Relaxed structures from a DFT study of N on C's site next to interstitial H in SiC (F-43m)

They can include metastable forms and reference structures, such as a clean host or a free molecule. Learned potentials proposed many of the starting structures, and made any amorphous part.

A periodic cell (C127HNSi128), relaxed in DD-r2SCAN (15.3% exact exchange):
257
Lattice="-8.6886 8.6886 8.6886 8.6886 -8.6886 8.6886 8.6886 8.6886 -8.6886" pbc="T T T"
C 7.605 7.603 -7.602
Si 8.687 6.517 -6.503
Si 6.516 8.689 -6.516
C 7.596 5.43 -5.425
C 5.428 7.606 -5.428
C 5.424 11.951 -5.423
Si 4.344 4.344 -4.344
Si 8.686 4.344 -4.344
Si 6.512 6.517 -4.342
Si 4.342 8.693 -4.341
Si 6.512 10.862 -4.343
C 3.257 3.259 -3.258
C 7.601 3.257 -3.257
C 11.946 3.258 -3.257
C 5.428 5.43 -3.256
C 9.772 5.43 -3.258
C 3.257 7.602 -3.257
C 7.599 7.605 -3.257
C 5.424 9.782 -3.254
C 3.239 11.987 -3.218
Si 4.345 2.175 -2.171
Si 8.687 2.171 -2.172
Si 13.032 2.172 -2.171
Si 6.516 4.345 -2.171
Si 10.858 4.344 -2.172
Si 4.342 6.516 -2.171
Si 8.686 6.518 -2.172
Si 2.17 8.687 -2.172
Si 6.512 8.691 -2.172
Si 4.33 10.869 -2.171
C 3.261 1.091 -1.087
C 7.6 1.083 -1.085
C 11.946 1.087 -1.085
C 16.285 1.091 -1.086
C 5.43 3.259 -1.086
C 9.772 3.257 -1.085
C 3.255 5.43 -1.085
C 7.602 5.43 -1.086
C 11.944 5.43 -1.086
C 5.43 7.601 -1.085
C 3.261 9.769 -1.084
C 1.085 11.898 -1.075
H 1.222 14.119 -1.086
Si 2.096 15.147 -0.058
Si -0.002 0.013 0.001
Si 8.69 0 0.001
Si 13.033 0.002 0.002
Si 2.17 2.173 0.001
Si 6.512 2.17 0.001
Si 10.86 2.172 0.001
Si 15.201 2.174 0.001
Si -0.002 4.344 0.002
Si 4.342 4.345 0
Si 8.686 4.343 0.001
Si 2.17 6.516 0.001
Si 6.516 6.516 0
Si 10.858 6.517 0
Si -0.003 8.688 0.001
Si 4.345 8.685 0
Si 2.169 10.843 -0.001
Si 0.021 13.045 -0.012
C 7.603 -1.086 1.086
C 11.946 -1.082 1.09
C 1.085 1.09 1.089
C 5.424 1.079 1.083
C 9.774 1.085 1.086
C 14.117 1.088 1.09
C -1.089 3.259 1.089
C 3.257 3.258 1.086
C 7.599 3.256 1.086
C 11.946 3.258 1.086
C 1.084 5.43 1.088
C 5.428 5.43 1.085
C 9.772 5.43 1.087
C -1.088 7.601 1.088
C 3.257 7.602 1.087
C 7.601 7.604 1.086
C 1.085 9.77 1.093
C 5.429 9.777 1.085
C -1.085 11.949 1.084
C 3.254 11.966 1.067
C 1.085 14.108 1.135
Si 8.69 -2.172 2.172
Si 13.033 -2.171 2.174
Si 2.168 -0.017 2.155
Si 6.512 -0.001 2.171
Si 10.86 0.005 2.178
Si -0.001 2.173 2.175
Si 4.342 2.168 2.17
Si 8.687 2.17 2.172
Si 13.03 2.175 2.177
Si -2.176 4.344 2.175
Si 2.171 4.344 2.173
Si 6.512 4.343 2.171
Si 10.859 4.344 2.172
Si -0.001 6.516 2.174
Si 4.344 6.516 2.173
Si 8.686 6.517 2.173
Si -2.173 8.689 2.173
Si 2.17 8.687 2.174
Si 6.515 8.689 2.173
Si -0.004 10.863 2.17
Si 4.345 10.866 2.168
Si -2.171 13.031 2.17
Si 2.169 13.034 2.19
C 3.255 1.075 3.248
C 3.261 -3.259 3.264
C 7.6 -3.257 3.256
C 11.946 -3.258 3.259
C 1.085 -1.083 3.262
C 5.424 -1.09 3.252
C 9.774 -1.086 3.258
C -1.089 1.088 3.261
C 7.6 1.084 3.257
C 11.944 1.097 3.27
C 1.085 3.259 3.259
C 5.428 3.255 3.257
C 9.773 3.256 3.255
C -1.089 5.429 3.262
C 3.257 5.43 3.258
C 7.596 5.431 3.254
C -3.26 7.601 3.261
C 1.085 7.601 3.261
C 5.429 7.603 3.257
C -1.087 9.774 3.26
C 3.257 9.78 3.253
C -3.26 11.946 3.26
C 1.086 11.941 3.263
Si 4.345 -4.343 4.348
Si 8.687 -4.344 4.344
Si 2.171 -2.171 4.346
Si 6.512 -2.172 4.342
Si 10.86 -2.172 4.345
Si -0.001 0.002 4.346
Si 4.342 -0.002 4.341
Si 8.687 -0.001 4.342
Si 2.172 2.167 4.34
Si 6.516 2.172 4.345
Si 0.002 4.344 4.345
Si 4.344 4.343 4.343
Si 8.687 4.343 4.332
Si -2.171 6.518 4.344
Si 2.173 6.516 4.345
Si 6.517 6.518 4.348
Si 10.858 6.515 4.327
Si -4.344 8.683 4.35
Si 0 8.689 4.344
Si 4.345 8.691 4.342
Si 8.685 8.686 4.348
Si -2.173 10.86 4.344
Si 2.171 10.859 4.347
Si 6.515 10.86 4.344
Si 10.857 2.19 4.362
Si 13.019 4.345 4.353
C 7.601 -5.429 5.429
C 5.43 -3.258 5.432
C 9.772 -3.258 5.43
C 3.257 -1.086 5.431
C 7.599 -1.087 5.428
C 1.085 1.087 5.431
C 5.428 1.084 5.428
C 9.773 1.082 5.428
C -1.086 3.259 5.431
C 3.258 3.255 5.427
C 7.605 3.258 5.431
C -3.261 5.428 5.438
C 1.087 5.43 5.431
C 5.428 5.429 5.428
C 9.774 5.441 5.382
C -5.434 7.583 5.45
C -1.087 7.601 5.432
C 3.258 7.604 5.429
C 7.603 7.6 5.434
C -3.26 9.773 5.433
C 1.086 9.773 5.433
C 5.429 9.776 5.43
Si 8.686 -6.516 6.516
Si 6.516 -4.344 6.518
Si 10.858 -4.344 6.517
Si 4.342 -2.173 6.517
Si 8.686 -2.172 6.516
Si 2.172 0 6.517
Si 6.512 -0.002 6.516
Si 0.002 2.173 6.517
Si 4.344 2.171 6.516
Si 8.687 2.159 6.516
Si -2.164 4.344 6.516
Si 2.174 4.343 6.516
Si 6.514 4.345 6.518
Si -4.314 6.523 6.51
Si 0.004 6.517 6.516
Si 4.346 6.517 6.516
Si 8.709 6.504 6.529
Si -6.519 8.706 6.518
Si -2.171 8.69 6.515
Si 2.173 8.688 6.517
Si 6.518 8.686 6.515
Si 10.785 4.403 6.575
C 5.428 -5.429 7.603
C 9.772 -5.43 7.603
C 7.602 -3.258 7.603
C 1.084 -1.085 7.603
C 5.428 -1.088 7.603
C 9.772 -1.086 7.603
C -1.089 1.089 7.602
C 3.257 1.085 7.602
C 7.596 1.081 7.603
C -3.261 3.265 7.601
C 1.087 3.259 7.603
C 5.428 3.256 7.602
N -5.326 5.43 7.603
C -1.084 5.43 7.603
C 3.259 5.43 7.603
C 7.587 5.43 7.603
C -3.261 7.595 7.605
C 1.087 7.602 7.603
C 5.428 7.605 7.604
Si 4.342 -4.344 8.689
Si 6.516 -2.172 8.688
Si -0.001 0.001 8.689
Si 4.344 0 8.689
Si -2.171 2.171 8.691
Si 2.173 2.172 8.689
Si 6.517 2.175 8.691
Si -4.314 4.337 8.696
Si 0.004 4.344 8.69
Si 4.346 4.344 8.69
Si -2.164 6.517 8.69
Si 2.174 6.518 8.69
Si 6.514 6.516 8.688
Si -4.358 8.68 8.688
C -5.45 7.563 9.735
C 5.43 -3.258 9.774
C 3.257 -1.086 9.774
C 1.086 1.088 9.773
C 5.429 1.085 9.776
C -1.087 3.259 9.774
C 3.258 3.256 9.777
C -3.261 5.433 9.768
C 1.087 5.431 9.775
C 5.428 5.431 9.778
Si 4.345 -2.173 10.858
Si 2.171 0.001 10.859
Si 0 2.172 10.862
Si 4.345 2.17 10.864
Si -2.171 4.343 10.862
Si 2.173 4.345 10.861
Si -4.358 6.516 10.853
C 3.261 -3.257 11.942
C 1.086 -1.08 11.943
C -1.087 1.087 11.946
C -3.26 3.26 11.945
C 1.086 3.26 11.945
C 3.257 1.081 11.953
Si 2.17 2.174 13.032
C 1.086 1.091 14.113
C 1.085 -1.037 16.281

A periodic cell (C127HNSi128, charge +2), relaxed in r2SCAN:
257
Lattice="-8.7133 8.7133 8.7133 8.7133 -8.7133 8.7133 8.7133 8.7133 -8.7133" pbc="T T T"
Si 8.712 6.535 -6.533
C 7.624 5.446 -5.447
C 11.978 5.437 -5.437
C 9.799 7.622 -5.441
Si 8.714 4.358 -4.359
Si 6.537 6.542 -4.361
Si 10.89 6.532 -4.35
Si 13.071 4.349 -4.349
C 11.979 3.265 -3.264
C 9.8 5.444 -3.266
C 5.445 5.451 -3.271
C 7.623 7.625 -3.267
C 5.447 9.803 -3.27
Si 4.388 2.304 -2.254
Si 8.718 2.18 -2.18
Si 13.068 2.177 -2.176
Si 6.545 4.374 -2.186
Si 10.891 4.355 -2.178
Si 4.357 6.543 -2.18
Si 8.714 6.538 -2.18
Si 2.177 8.714 -2.178
Si 6.535 8.714 -2.178
Si 4.357 10.886 -2.18
C 7.621 1.09 -1.088
C 11.98 1.091 -1.088
C 1.112 3.251 -1.096
C 5.443 3.278 -1.09
C 9.8 3.267 -1.088
C 7.624 5.448 -1.088
C 11.98 5.444 -1.089
C 3.267 5.451 -1.09
C 1.087 7.625 -1.087
C 5.447 7.626 -1.088
C 3.267 9.802 -1.09
C 1.089 11.981 -1.09
Si 8.718 -0.001 0.002
Si 13.068 0.002 -0.001
Si 2.182 2.207 0.029
Si 6.537 2.177 -0.002
Si 10.891 2.179 0.001
Si 15.246 2.179 0
Si 0.003 4.356 0.003
Si 4.357 4.376 0.003
Si 8.712 4.355 -0.002
Si 2.176 6.542 0.002
Si 6.536 6.539 0.001
Si 10.89 6.533 -0.005
Si -0.002 8.715 0.001
Si 4.355 8.714 0
Si 2.178 10.889 -0.001
Si 6.534 10.889 0
Si 4.36 13.063 0.002
Si 2.17 15.233 0.007
Si 4.388 -0.076 0.126
C 3.25 -1.115 1.118
C 11.979 -1.086 1.087
C 1.112 1.082 1.073
C 5.443 1.088 1.1
C 9.8 1.09 1.089
C 14.16 1.09 1.088
C -1.085 3.265 1.087
C 3.282 3.265 1.087
C 7.617 3.265 1.087
C 11.981 3.271 1.093
C 1.091 5.444 1.089
C 5.447 5.449 1.091
C 9.801 5.445 1.09
C -1.094 7.622 1.094
C 3.266 7.625 1.09
C 7.627 7.626 1.093
C 1.088 9.803 1.089
C 5.444 9.803 1.089
C 3.266 11.984 1.086
C 1.087 14.156 1.089
C -1.082 16.338 1.084
Si 4.361 -2.202 2.205
Si 8.714 -2.181 2.18
Si 13.071 -2.171 2.171
Si 2.173 -0.002 2.201
Si 6.545 -0.008 2.196
Si 10.891 0 2.177
Si 15.25 0.002 2.175
Si 0.003 2.181 2.177
Si 4.357 2.181 2.198
Si 8.712 2.176 2.177
Si 13.069 2.177 2.178
Si -2.178 4.356 2.178
Si 2.176 4.362 2.184
Si 6.532 4.357 2.179
Si 10.886 4.354 2.176
Si 0 6.536 2.18
Si 4.354 6.539 2.179
Si 8.71 6.529 2.175
Si 2.178 8.715 2.179
Si 6.53 8.713 2.176
Si 0.001 10.893 2.176
Si 4.357 10.891 2.179
Si 2.177 13.065 2.182
C 7.624 -3.269 3.268
C 11.978 -3.259 3.259
C 5.445 -1.093 3.273
C 9.8 -1.088 3.266
C 14.161 -1.087 3.263
C -1.083 1.089 3.262
C 3.267 1.088 3.273
C 7.624 1.09 3.27
C 11.98 1.089 3.266
C -3.268 3.27 3.268
C 1.091 3.267 3.266
C 5.447 3.269 3.271
C 9.801 3.268 3.267
C -1.092 5.447 3.269
C 3.268 5.445 3.267
C 7.624 5.446 3.268
C -3.284 7.622 3.283
C 1.088 7.624 3.268
C 5.444 7.625 3.267
C -1.092 9.8 3.268
C 3.266 9.804 3.267
C 7.623 9.801 3.265
C 1.087 11.979 3.268
Si 13.075 -4.33 4.333
Si 10.87 6.51 4.332
Si 8.694 8.707 4.346
Si -2.169 10.9 4.341
Si 8.712 -4.355 4.357
Si 6.537 -2.183 4.363
Si 10.89 -2.172 4.354
Si -0.002 0.001 4.361
Si 4.357 -0.002 4.365
Si 8.714 -0.001 4.359
Si 13.071 0.001 4.354
Si -2.177 2.178 4.355
Si 2.176 2.18 4.364
Si 6.536 2.179 4.361
Si 10.89 2.173 4.355
Si 13.068 4.347 4.356
Si 0 4.358 4.358
Si 4.354 4.358 4.361
Si 8.71 4.353 4.35
Si -2.174 6.535 4.357
Si 2.178 6.536 4.358
Si 6.527 6.533 4.354
Si 0.004 8.715 4.356
Si 4.354 8.714 4.357
Si 2.179 10.891 4.357
Si 6.533 10.889 4.358
C 11.964 -5.417 5.42
C 5.448 -3.272 5.449
C 9.799 -3.263 5.444
C 3.267 -1.091 5.448
C 7.623 -1.089 5.447
C 11.98 -1.087 5.444
C 1.087 1.091 5.447
C 5.447 1.09 5.448
C 9.802 1.089 5.446
C -1.094 3.272 5.444
C 3.266 3.268 5.447
C 7.627 3.271 5.447
C 11.98 3.266 5.444
C 1.088 5.446 5.446
C 5.444 5.445 5.447
C -3.284 5.461 5.444
C 9.814 5.456 5.448
C -1.094 7.626 5.448
C 3.266 7.624 5.446
C 7.621 7.622 5.444
C 1.087 9.802 5.447
C 5.445 9.802 5.447
C -1.094 11.978 5.446
C -3.29 9.803 5.451
Si 6.536 -4.36 6.538
Si 10.886 -4.334 6.533
Si 4.357 -2.181 6.536
Si 8.712 -2.175 6.536
Si 2.177 0 6.536
Si 6.535 0 6.536
Si -0.002 2.179 6.537
Si 4.355 2.178 6.536
Si 8.712 2.176 6.535
Si 10.889 4.343 6.532
Si -2.179 4.354 6.539
Si 2.178 4.357 6.537
Si 6.53 4.355 6.535
Si 0.004 6.534 6.537
Si 4.354 6.535 6.536
Si 8.694 6.524 6.529
Si -2.159 8.716 6.538
Si 2.179 8.714 6.536
Si 6.528 8.712 6.534
Si -4.348 6.509 6.552
H -4.511 9.319 7.141
C 5.447 -5.447 7.626
C 7.63 -3.274 7.625
C 1.088 -1.089 7.624
C 5.447 -1.092 7.625
C -1.09 1.09 7.625
C 3.267 1.088 7.624
C 7.623 1.089 7.625
C -3.27 3.269 7.622
C 1.088 3.268 7.625
C 5.444 3.267 7.625
C -1.092 5.446 7.622
C 3.266 5.445 7.626
C 7.623 5.443 7.623
C -5.453 5.455 7.613
C -3.29 7.63 7.624
C 1.087 7.625 7.624
C 5.445 7.625 7.624
C 9.807 7.609 7.61
C -5.44 9.749 7.57
Si 4.356 -4.357 8.712
Si 6.536 -2.181 8.713
Si -0.001 0 8.711
Si 4.357 -0.001 8.708
Si 2.178 2.177 8.711
Si 6.534 2.178 8.711
Si 0.001 4.354 8.714
Si 4.357 4.357 8.713
Si 8.71 4.352 8.712
Si -2.169 6.519 8.722
Si 2.179 6.535 8.713
Si 6.533 6.536 8.711
Si 8.709 8.715 8.709
C 5.446 -3.268 9.805
C 3.267 -1.091 9.801
C 1.089 1.088 9.803
C 5.443 1.087 9.804
C -1.09 3.267 9.802
C 3.266 3.264 9.806
C 7.623 3.266 9.802
C -3.27 5.443 9.804
C 1.087 5.446 9.801
C 5.446 5.447 9.801
C -1.094 7.624 9.8
Si 4.354 -2.179 10.882
Si 2.176 -0.003 10.878
Si 6.534 0.004 10.889
Si -0.003 2.177 10.888
Si 4.36 2.18 10.885
Si -2.176 4.351 10.896
Si 2.177 4.36 10.887
Si 6.537 4.361 10.886
C 3.271 -3.256 11.992
C 1.1 -1.087 11.991
C 3.26 1.078 11.991
C -3.267 3.266 11.983
C 1.087 3.267 11.978
C 5.443 3.269 11.979
Si 4.365 0.017 13.044
Si 2.17 2.185 13.055
C 1.094 1.075 14.145
N 3.26 -1.089 14.159
C -1.082 3.262 14.16
Si 2.113 -0.029 15.22
Si -0.004 2.174 15.25
C -1.086 1.087 16.335

A periodic cell (C127HNSi128), relaxed in r2SCAN:
257
Lattice="-8.7133 8.7133 8.7133 8.7133 -8.7133 8.7133 8.7133 8.7133 -8.7133" pbc="T T T"
C 7.627 7.625 -7.623
Si 8.711 6.536 -6.521
Si 6.535 8.713 -6.534
C 7.617 5.446 -5.441
C 5.443 7.627 -5.443
C 5.44 11.985 -5.438
Si 4.356 4.357 -4.356
Si 8.711 4.356 -4.356
Si 6.531 6.536 -4.354
Si 4.354 8.717 -4.354
Si 6.531 10.893 -4.355
C 3.266 3.268 -3.267
C 7.622 3.266 -3.266
C 11.98 3.267 -3.266
C 5.443 5.446 -3.265
C 9.8 5.446 -3.267
C 3.266 7.624 -3.267
C 7.621 7.627 -3.266
C 5.44 9.809 -3.263
C 3.248 12.02 -3.228
Si 4.357 2.182 -2.177
Si 8.712 2.177 -2.178
Si 13.069 2.178 -2.178
Si 6.534 4.357 -2.178
Si 10.889 4.356 -2.178
Si 4.355 6.535 -2.177
Si 8.711 6.536 -2.178
Si 2.177 8.712 -2.178
Si 6.531 8.716 -2.178
Si 4.343 10.9 -2.177
C 3.271 1.095 -1.09
C 7.622 1.086 -1.088
C 11.98 1.09 -1.088
C 16.331 1.094 -1.089
C 5.446 3.269 -1.089
C 9.8 3.266 -1.088
C 3.265 5.446 -1.089
C 7.623 5.446 -1.089
C 11.978 5.446 -1.089
C 5.446 7.623 -1.089
C 3.271 9.797 -1.087
C 1.088 11.932 -1.078
H 1.226 14.159 -1.089
Si 2.102 15.192 -0.056
Si -0.002 0.014 0.002
Si 8.715 0 0.001
Si 13.07 0.002 0.002
Si 2.177 2.179 0.001
Si 6.531 2.176 0
Si 10.891 2.178 0
Si 15.244 2.18 0.001
Si -0.002 4.356 0.002
Si 4.355 4.357 0
Si 8.711 4.356 0.001
Si 2.176 6.535 0.001
Si 6.534 6.534 0
Si 10.889 6.535 0.001
Si -0.003 8.713 0.001
Si 4.357 8.71 0
Si 2.176 10.874 -0.001
Si 0.02 13.082 -0.011
C 7.624 -1.09 1.089
C 11.98 -1.086 1.093
C 1.088 1.093 1.092
C 5.44 1.082 1.086
C 9.802 1.088 1.089
C 14.157 1.091 1.093
C -1.092 3.268 1.092
C 3.266 3.268 1.089
C 7.621 3.265 1.089
C 11.98 3.268 1.089
C 1.087 5.446 1.091
C 5.443 5.446 1.088
C 9.8 5.446 1.09
C -1.091 7.623 1.091
C 3.266 7.624 1.09
C 7.622 7.626 1.089
C 1.089 9.798 1.096
C 5.444 9.804 1.088
C -1.089 11.983 1.087
C 3.264 12 1.07
C 1.088 14.148 1.139
Si 8.715 -2.178 2.178
Si 13.07 -2.177 2.18
Si 2.174 -0.017 2.162
Si 6.531 -0.001 2.178
Si 10.891 0.005 2.184
Si -0.001 2.179 2.181
Si 4.354 2.174 2.177
Si 8.712 2.176 2.178
Si 13.067 2.181 2.183
Si -2.183 4.357 2.181
Si 2.178 4.357 2.179
Si 6.531 4.356 2.177
Si 10.89 4.356 2.178
Si -0.001 6.535 2.18
Si 4.356 6.535 2.179
Si 8.711 6.536 2.179
Si -2.18 8.714 2.179
Si 2.177 8.712 2.18
Si 6.534 8.714 2.18
Si -0.004 10.894 2.176
Si 4.357 10.897 2.174
Si -2.178 13.068 2.176
Si 2.176 13.072 2.196
C 3.271 -3.269 3.273
C 7.622 -3.267 3.265
C 11.98 -3.267 3.269
C 1.088 -1.086 3.272
C 5.44 -1.093 3.261
C 9.802 -1.09 3.267
C -1.092 1.091 3.27
C 3.264 1.079 3.257
C 7.621 1.087 3.266
C 11.978 1.1 3.279
C 1.088 3.268 3.269
C 5.443 3.264 3.266
C 9.801 3.265 3.264
C -1.092 5.445 3.271
C 3.267 5.445 3.267
C 7.617 5.446 3.264
C -3.269 7.622 3.27
C 1.089 7.622 3.27
C 5.444 7.625 3.267
C -1.09 9.802 3.269
C 3.266 9.808 3.263
C -3.269 11.98 3.27
C 1.089 11.975 3.272
Si 8.711 4.356 4.344
Si 10.889 6.534 4.34
Si 4.357 -4.356 4.36
Si 8.712 -4.357 4.356
Si 2.177 -2.178 4.358
Si 6.531 -2.178 4.355
Si 10.891 -2.178 4.357
Si -0.001 0.002 4.358
Si 4.354 -0.002 4.353
Si 8.712 -0.001 4.355
Si 2.178 2.173 4.352
Si 6.535 2.178 4.357
Si 10.888 2.195 4.374
Si 0.002 4.357 4.358
Si 4.357 4.356 4.356
Si 13.056 4.357 4.365
Si -2.177 6.537 4.356
Si 2.179 6.535 4.357
Si 6.536 6.537 4.36
Si -4.356 8.708 4.362
Si 0 8.714 4.357
Si 4.357 8.716 4.355
Si 8.71 8.711 4.36
Si -2.18 10.891 4.356
Si 2.177 10.89 4.359
Si 6.534 10.891 4.357
C 7.622 -5.445 5.445
C 5.446 -3.268 5.447
C 9.8 -3.267 5.445
C 3.266 -1.089 5.447
C 7.621 -1.09 5.444
C 1.088 1.09 5.447
C 5.443 1.087 5.443
C 9.801 1.085 5.444
C -1.089 3.268 5.447
C 3.267 3.264 5.443
C 7.627 3.267 5.446
C 1.09 5.445 5.447
C 5.444 5.445 5.444
C 9.801 5.457 5.397
C -1.09 7.623 5.447
C 3.268 7.626 5.445
C 7.625 7.622 5.449
C -3.269 9.801 5.448
C 1.089 9.801 5.448
C 5.444 9.804 5.445
C -3.27 5.443 5.453
C -5.45 7.605 5.466
Si 8.711 -6.535 6.535
Si 6.534 -4.356 6.536
Si 10.889 -4.357 6.535
Si 4.355 -2.179 6.536
Si 8.711 -2.178 6.534
Si 2.178 0 6.536
Si 6.531 -0.002 6.535
Si 0.002 2.179 6.535
Si 4.357 2.177 6.535
Si 8.711 2.165 6.534
Si -2.17 4.356 6.535
Si 2.18 4.355 6.534
Si 6.533 4.358 6.536
Si -4.325 6.543 6.528
Si 0.004 6.535 6.535
Si 4.358 6.536 6.535
Si 8.733 6.523 6.547
Si -6.538 8.731 6.537
Si -2.177 8.715 6.534
Si 2.179 8.713 6.536
Si 6.536 8.711 6.534
Si 10.815 4.413 6.592
C 5.443 -5.444 7.625
C 9.8 -5.446 7.625
C 7.624 -3.268 7.625
C 1.087 -1.088 7.624
C 5.443 -1.091 7.625
C 9.8 -1.089 7.625
C -1.092 1.092 7.624
C 3.267 1.088 7.624
C 7.617 1.085 7.625
C -3.27 3.274 7.622
C 1.09 3.268 7.624
C 5.444 3.265 7.624
N -5.34 5.446 7.625
C -1.087 5.446 7.625
C 3.268 5.446 7.625
C 7.608 5.446 7.625
C -3.27 7.617 7.627
C 1.09 7.624 7.625
C 5.444 7.627 7.626
Si 4.355 -4.356 8.713
Si 6.534 -2.179 8.713
Si -0.001 0.001 8.714
Si 4.356 0 8.714
Si -2.177 2.177 8.716
Si 2.18 2.178 8.714
Si 6.536 2.181 8.716
Si -4.325 4.349 8.722
Si 0.004 4.356 8.714
Si 4.358 4.356 8.715
Si -2.17 6.536 8.714
Si 2.18 6.536 8.715
Si 6.533 6.534 8.713
Si -4.371 8.705 8.713
C 5.446 -3.267 9.802
C 3.266 -1.089 9.802
C 1.089 1.091 9.801
C 5.444 1.088 9.804
C -1.09 3.269 9.802
C 3.268 3.266 9.805
C -3.27 5.448 9.796
C 1.09 5.446 9.803
C 5.444 5.447 9.806
C -5.465 7.585 9.764
Si 4.357 -2.179 10.889
Si 2.177 0.001 10.89
Si 0 2.178 10.893
Si 4.357 2.176 10.895
Si -2.177 4.355 10.894
Si 2.179 4.357 10.892
Si -4.371 6.534 10.884
C 3.271 -3.266 11.976
C 1.089 -1.083 11.977
C -1.09 1.09 11.98
C 3.266 1.084 11.987
C -3.269 3.269 11.979
C 1.089 3.269 11.979
Si 2.177 2.18 13.069
C 1.089 1.094 14.154
C 1.088 -1.04 16.327
